Relaxed structures from a DFT study of the gas-phase insertion TiBr4 + SiF2 → Ti(SiBrF2)Br3

They can include metastable forms and fragments. Learned potentials proposed many of the starting structures.

A free molecule (4 Br, 2 F, 1 Si and 1 Ti atoms, singlet), relaxed in ωB97X-D3(BJ):
8
pbc="F F F"
Ti 0.405 -0.499 1.288
Br 1.88 1.234 1.626
Br -1.698 -0.352 2.201
Br 1.096 -2.515 0.421
F -1.522 -0.557 -1.523
Si -0.391 0.373 -0.905
F -1.025 1.824 -0.757
Br 1.254 0.492 -2.35

An intermediate (4 Br, 2 F, 1 Si and 1 Ti atoms, singlet), relaxed in ωB97X-D3(BJ):
8
pbc="F F F"
Ti -0.063 -0.979 0.552
Br -0.413 -0.005 2.613
Br -1.405 -0.023 -1.532
Br -1.437 -2.886 0.307
Br 2.147 -1.525 0.183
F -0.394 2.592 -0.034
Si 0.241 1.218 -0.501
F 1.324 1.608 -1.589
